Relaxed structures from a DFT study of B at the Σ13 (31-40)[0001] symmetric tilt grain boundary in hcp Ru

They can include metastable forms and reference structures, such as a clean host or a free molecule. Learned potentials proposed many of the starting structures, and made any amorphous part.

A slab (Ru143, net moment 3.9 μB), relaxed in r2SCAN with the first 24 atoms held:
143
Lattice="8.5247 0 0 4.2623 9.7498 0 0 0 35.93" pbc="T T F"
Ru 5.33 7.684 16.009
Ru 9.592 7.684 16.009
Ru 3.198 2.045 16.14
Ru 7.461 2.045 16.14
Ru 1.067 0.569 16.972
Ru 5.33 0.569 16.972
Ru 3.198 4.705 17.089
Ru 7.461 4.705 17.089
Ru 5.33 3.214 17.297
Ru 9.592 3.214 17.297
Ru 3.198 7.139 17.406
Ru 7.461 7.139 17.406
Ru 3.198 2.265 18.526
Ru 7.461 2.265 18.526
Ru 5.33 8.091 18.634
Ru 9.592 8.091 18.634
Ru 7.461 9.581 18.842
Ru 11.723 9.581 18.842
Ru 5.33 5.447 18.957
Ru 9.592 5.447 18.957
Ru 3.198 6.922 19.791
Ru 7.461 6.922 19.791
Ru 5.33 2.812 19.922
Ru 9.592 2.812 19.922
Ru 5.328 7.522 6.499
Ru 9.591 7.522 6.499
Ru 3.197 1.688 6.7
Ru 7.46 1.688 6.7
Ru 1.067 0.05 7.06
Ru 5.329 0.05 7.06
Ru 3.198 4.258 7.247
Ru 7.46 4.258 7.247
Ru 5.329 2.834 7.649
Ru 9.591 2.835 7.649
Ru 3.196 6.953 7.862
Ru 7.459 6.953 7.862
Ru 5.33 5.445 8.273
Ru 9.592 5.445 8.272
Ru 7.46 9.543 8.494
Ru 11.722 9.543 8.494
Ru 5.329 8.072 8.981
Ru 9.591 8.072 8.981
Ru 3.198 2.462 9.142
Ru 7.46 2.462 9.142
Ru 1.067 0.969 9.569
Ru 5.329 0.969 9.569
Ru 3.198 5.079 9.764
Ru 7.461 5.079 9.764
Ru 5.329 3.585 10.224
Ru 9.591 3.585 10.224
Ru 7.46 7.689 10.482
Ru 11.723 7.689 10.482
Ru 5.329 6.186 10.864
Ru 9.592 6.186 10.864
Ru 3.198 0.563 11.078
Ru 7.46 0.563 11.078
Ru 5.329 8.827 11.578
Ru 9.591 8.827 11.578
Ru 3.198 3.193 11.772
Ru 7.46 3.193 11.772
Ru 1.067 1.683 12.152
Ru 5.329 1.683 12.152
Ru 3.198 5.81 12.367
Ru 7.46 5.81 12.367
Ru 5.329 4.322 12.873
Ru 9.591 4.322 12.872
Ru 7.46 8.441 13.09
Ru 11.722 8.441 13.09
Ru 5.329 6.936 13.441
Ru 9.591 6.936 13.441
Ru 3.198 1.294 13.648
Ru 7.46 1.294 13.648
Ru 5.329 9.572 14.221
Ru 9.592 9.572 14.221
Ru 3.198 3.932 14.377
Ru 7.46 3.932 14.377
Ru 1.067 2.425 14.729
Ru 5.33 2.425 14.73
Ru 3.198 6.528 14.931
Ru 7.46 6.528 14.931
Ru 5.329 5.077 15.479
Ru 9.592 5.077 15.479
Ru 7.461 9.199 15.752
Ru 11.723 9.199 15.752
Ru 3.197 4.327 20.182
Ru 7.462 4.327 20.183
Ru 1.067 0.205 20.451
Ru 5.329 0.206 20.453
Ru 3.198 1.656 21
Ru 7.46 1.656 21
Ru 5.33 7.303 21.202
Ru 9.592 7.298 21.2
Ru 7.462 8.81 21.553
Ru 11.721 8.81 21.553
Ru 5.329 4.698 21.71
Ru 9.592 4.696 21.72
Ru 3.197 6.168 22.283
Ru 7.46 6.168 22.283
Ru 1.067 2.065 22.491
Ru 5.329 2.065 22.489
Ru 3.196 3.568 22.844
Ru 7.463 3.568 22.844
Ru 5.329 9.2 23.054
Ru 9.591 9.197 23.061
Ru 3.196 0.938 23.557
Ru 7.462 0.938 23.558
Ru 5.329 6.564 23.778
Ru 9.591 6.559 23.77
Ru 7.458 8.069 24.158
Ru 11.725 8.069 24.158
Ru 9.591 3.943 24.383
Ru 5.329 3.955 24.357
Ru 3.196 5.439 24.849
Ru 7.462 5.439 24.849
Ru 1.067 1.315 25.076
Ru 5.329 1.313 25.058
Ru 3.194 2.816 25.463
Ru 7.465 2.816 25.462
Ru 5.328 8.475 25.711
Ru 9.591 8.456 25.7
Ru 3.204 0.207 26.152
Ru 7.454 0.208 26.152
Ru 5.329 5.835 26.357
Ru 9.591 5.832 26.382
Ru 7.455 7.33 26.785
Ru 11.727 7.33 26.785
Ru 5.329 3.213 26.948
Ru 9.59 3.205 26.993
Ru 3.202 4.667 27.428
Ru 7.455 4.668 27.429
Ru 5.329 0.556 27.645
Ru 1.066 0.59 27.656
Ru 3.237 2.061 28.036
Ru 7.418 2.061 28.037
Ru 5.328 7.735 28.266
Ru 9.591 7.67 28.286
Ru 7.469 9.159 28.65
Ru 11.713 9.159 28.65
Ru 5.329 4.934 28.887
Ru 9.591 5.07 28.857
Ru 3.252 6.584 29.239
Ru 7.404 6.585 29.238
Ru 5.328 2.606 29.422

A slab (BRu144, net moment 3.2 μB), relaxed in r2SCAN with the first 24 atoms held:
145
Lattice="8.5247 0 0 4.2623 9.7498 0 0 0 35.93" pbc="T T F"
Ru 5.33 7.684 16.009
Ru 9.592 7.684 16.009
Ru 3.198 2.045 16.14
Ru 7.461 2.045 16.14
Ru 1.067 0.569 16.972
Ru 5.33 0.569 16.972
Ru 3.198 4.705 17.089
Ru 7.461 4.705 17.089
Ru 5.33 3.214 17.297
Ru 9.592 3.214 17.297
Ru 3.198 7.139 17.406
Ru 7.461 7.139 17.406
Ru 3.198 2.265 18.526
Ru 7.461 2.265 18.526
Ru 5.33 8.091 18.634
Ru 9.592 8.091 18.634
Ru 7.461 9.581 18.842
Ru 11.723 9.581 18.842
Ru 5.33 5.447 18.957
Ru 9.592 5.447 18.957
Ru 3.198 6.922 19.791
Ru 7.461 6.922 19.791
Ru 5.33 2.812 19.922
Ru 9.592 2.812 19.922
Ru 5.329 7.522 6.5
Ru 9.59 7.522 6.499
Ru 3.198 1.688 6.7
Ru 7.459 1.688 6.7
Ru 1.066 0.05 7.06
Ru 5.329 0.05 7.061
Ru 3.198 4.258 7.247
Ru 7.46 4.258 7.247
Ru 5.329 2.834 7.649
Ru 9.591 2.834 7.649
Ru 3.196 6.953 7.862
Ru 7.458 6.953 7.862
Ru 5.329 5.445 8.272
Ru 9.592 5.445 8.272
Ru 7.46 9.542 8.494
Ru 11.722 9.542 8.495
Ru 5.329 8.072 8.981
Ru 9.591 8.072 8.981
Ru 3.198 2.462 9.142
Ru 7.46 2.462 9.142
Ru 1.067 0.969 9.569
Ru 5.329 0.969 9.569
Ru 3.198 5.079 9.764
Ru 7.46 5.079 9.764
Ru 5.329 3.585 10.224
Ru 9.591 3.585 10.224
Ru 7.46 7.688 10.482
Ru 11.723 7.688 10.482
Ru 5.329 6.185 10.864
Ru 9.592 6.185 10.864
Ru 3.197 0.563 11.079
Ru 7.46 0.563 11.079
Ru 5.329 8.827 11.578
Ru 9.591 8.827 11.578
Ru 3.198 3.193 11.772
Ru 7.46 3.193 11.772
Ru 1.067 1.683 12.152
Ru 5.329 1.683 12.152
Ru 3.198 5.81 12.367
Ru 7.46 5.81 12.367
Ru 5.329 4.322 12.872
Ru 9.591 4.322 12.873
Ru 7.46 8.441 13.09
Ru 11.722 8.441 13.09
Ru 5.329 6.936 13.441
Ru 9.591 6.936 13.441
Ru 3.198 1.294 13.648
Ru 7.46 1.294 13.648
Ru 5.329 9.572 14.221
Ru 9.591 9.572 14.221
Ru 3.198 3.932 14.377
Ru 7.46 3.932 14.377
Ru 1.067 2.425 14.729
Ru 5.329 2.424 14.73
Ru 3.198 6.528 14.931
Ru 7.46 6.528 14.931
Ru 5.329 5.077 15.48
Ru 9.592 5.077 15.479
Ru 7.461 9.2 15.752
Ru 11.723 9.199 15.752
Ru 3.198 4.327 20.18
Ru 7.461 4.327 20.181
Ru 1.067 0.203 20.454
Ru 5.33 0.205 20.454
Ru 3.198 1.653 21.001
Ru 7.461 1.655 21.003
Ru 5.329 7.304 21.201
Ru 9.592 7.301 21.201
Ru 7.462 8.808 21.555
Ru 11.721 8.81 21.555
Ru 5.328 4.696 21.713
Ru 9.591 4.695 21.715
Ru 3.199 6.171 22.278
Ru 7.458 6.17 22.281
Ru 1.066 2.061 22.494
Ru 5.331 2.063 22.494
Ru 3.202 3.563 22.84
Ru 7.457 3.566 22.842
Ru 5.328 9.199 23.056
Ru 9.593 9.201 23.063
Ru 3.198 0.939 23.568
Ru 7.462 0.937 23.57
Ru 5.328 6.568 23.779
Ru 9.588 6.567 23.769
Ru 7.457 8.07 24.161
Ru 11.725 8.074 24.166
Ru 9.596 3.952 24.334
Ru 5.327 3.954 24.36
Ru 3.193 5.442 24.831
Ru 7.456 5.438 24.843
Ru 1.073 1.311 25.08
Ru 5.332 1.304 25.075
Ru 3.206 2.813 25.453
Ru 7.453 2.819 25.467
Ru 5.324 8.462 25.723
Ru 9.596 8.458 25.703
Ru 3.199 0.186 26.154
Ru 7.469 0.21 26.182
Ru 5.326 5.831 26.364
Ru 9.579 5.836 26.37
Ru 7.455 7.332 26.794
Ru 11.717 7.319 26.785
Ru 9.588 3.245 26.895
Ru 5.327 3.201 26.998
Ru 3.195 4.723 27.423
Ru 7.434 4.685 27.401
Ru 1.072 0.596 27.716
Ru 5.357 0.574 27.663
Ru 3.199 2.039 28.121
Ru 7.536 2.089 28.1
Ru 5.307 7.71 28.294
Ru 9.6 7.693 28.283
Ru 7.471 9.123 28.657
Ru 11.716 9.139 28.69
B 1.286 2.738 28.901
Ru 5.308 4.997 28.901
Ru 9.528 4.96 28.883
Ru 7.449 6.549 29.233
Ru 3.177 6.527 29.263
Ru 5.313 2.499 29.444
Ru 3.106 3.905 29.845
